Relaxed structures: Ag(001) on CaO(001) (rock salt structure)

The metal film is strained to fit the substrate, and the learned potential PET-MAD placed it. DFT then relaxed the substrate's upper half and the film's two nearest planes, with the rest of the film rigid.

The substrate's slab alone (36 Ca and 36 O atoms), relaxed in r2SCAN+rVV10:
72
Lattice="10.1394 0 0 0 10.1394 0 0 0 27.5091" pbc="T T F"
O 0 -0.001 5.522
O 3.38 -0.001 5.522
O 6.76 -0.001 5.522
Ca 1.69 1.689 5.5
Ca 5.07 1.689 5.5
Ca 8.45 1.689 5.5
O 0 3.379 5.522
O 3.38 3.379 5.522
O 6.76 3.379 5.522
Ca 1.69 5.069 5.5
Ca 5.07 5.069 5.5
Ca 8.45 5.069 5.5
O 0 6.759 5.522
O 3.38 6.759 5.522
O 6.76 6.759 5.522
Ca 1.69 8.449 5.5
Ca 5.07 8.449 5.5
Ca 8.45 8.449 5.5
Ca 0 0 7.859
Ca 3.38 0 7.859
Ca 6.76 0 7.859
O 1.69 1.69 7.859
O 5.07 1.69 7.859
O 8.45 1.69 7.859
Ca 0 3.38 7.859
Ca 3.38 3.38 7.859
Ca 6.76 3.38 7.859
O 1.69 5.07 7.859
O 5.07 5.07 7.859
O 8.45 5.07 7.859
Ca 0 6.76 7.859
Ca 3.38 6.76 7.859
Ca 6.76 6.76 7.859
O 1.69 8.45 7.859
O 5.07 8.45 7.859
O 8.45 8.45 7.859
O 0 0 10.268
O 3.38 0 10.268
O 6.759 0 10.268
Ca 1.69 1.69 10.257
Ca 5.07 1.69 10.257
Ca 8.449 1.69 10.257
O 0 3.379 10.268
O 3.38 3.379 10.268
O 6.759 3.379 10.268
Ca 1.69 5.069 10.257
Ca 5.07 5.069 10.257
Ca 8.449 5.069 10.257
O 0 6.759 10.268
O 3.38 6.759 10.268
O 6.759 6.759 10.268
Ca 1.69 8.449 10.257
Ca 5.07 8.449 10.257
Ca 8.449 8.449 10.257
Ca 0 0 12.62
Ca 3.379 0 12.62
Ca 6.759 0 12.62
O 1.69 1.69 12.596
O 5.07 1.69 12.596
O 8.449 1.69 12.596
Ca 0 3.379 12.62
Ca 3.379 3.379 12.62
Ca 6.759 3.379 12.62
O 1.69 5.069 12.596
O 5.07 5.069 12.596
O 8.449 5.069 12.596
Ca 0 6.759 12.62
Ca 3.379 6.759 12.62
Ca 6.759 6.759 12.62
O 1.69 8.449 12.596
O 5.07 8.449 12.596
O 8.449 8.449 12.596

The strained film alone (52 Ag atoms), relaxed in r2SCAN+rVV10:
52
Lattice="10.1394 0 0 0 10.1394 0 0 0 27.5091" pbc="T T F"
Ag 0.081 0.419 14.683
Ag 3.981 1.199 14.683
Ag 7.881 1.978 14.683
Ag 1.641 2.759 14.683
Ag 5.541 3.538 14.683
Ag 9.441 4.318 14.683
Ag 3.201 5.098 14.683
Ag 7.101 5.878 14.683
Ag 0.861 6.658 14.683
Ag 4.761 7.438 14.683
Ag 8.661 8.218 14.683
Ag 2.421 8.998 14.683
Ag 6.321 9.778 14.683
Ag 8.271 0.028 16.788
Ag 2.031 0.808 16.788
Ag 5.931 1.588 16.788
Ag 9.831 2.368 16.788
Ag 3.591 3.148 16.788
Ag 7.491 3.928 16.788
Ag 1.251 4.708 16.788
Ag 5.151 5.487 16.788
Ag 9.051 6.268 16.788
Ag 2.811 7.047 16.788
Ag 6.711 7.827 16.788
Ag 0.471 8.607 16.788
Ag 4.371 9.387 16.788
Ag 0.083 0.418 18.942
Ag 3.983 1.198 18.942
Ag 7.882 1.978 18.942
Ag 1.643 2.758 18.942
Ag 5.542 3.538 18.942
Ag 9.442 4.317 18.942
Ag 3.203 5.098 18.942
Ag 7.102 5.877 18.942
Ag 0.863 6.657 18.942
Ag 4.762 7.437 18.942
Ag 8.662 8.217 18.942
Ag 2.423 8.997 18.942
Ag 6.322 9.777 18.942
Ag 8.272 0.028 20.98
Ag 2.033 0.808 20.98
Ag 5.932 1.588 20.98
Ag 9.832 2.368 20.98
Ag 3.593 3.148 20.98
Ag 7.492 3.928 20.98
Ag 1.253 4.707 20.98
Ag 5.152 5.487 20.98
Ag 9.052 6.267 20.98
Ag 2.813 7.047 20.98
Ag 6.712 7.827 20.98
Ag 0.473 8.607 20.98
Ag 4.373 9.387 20.98
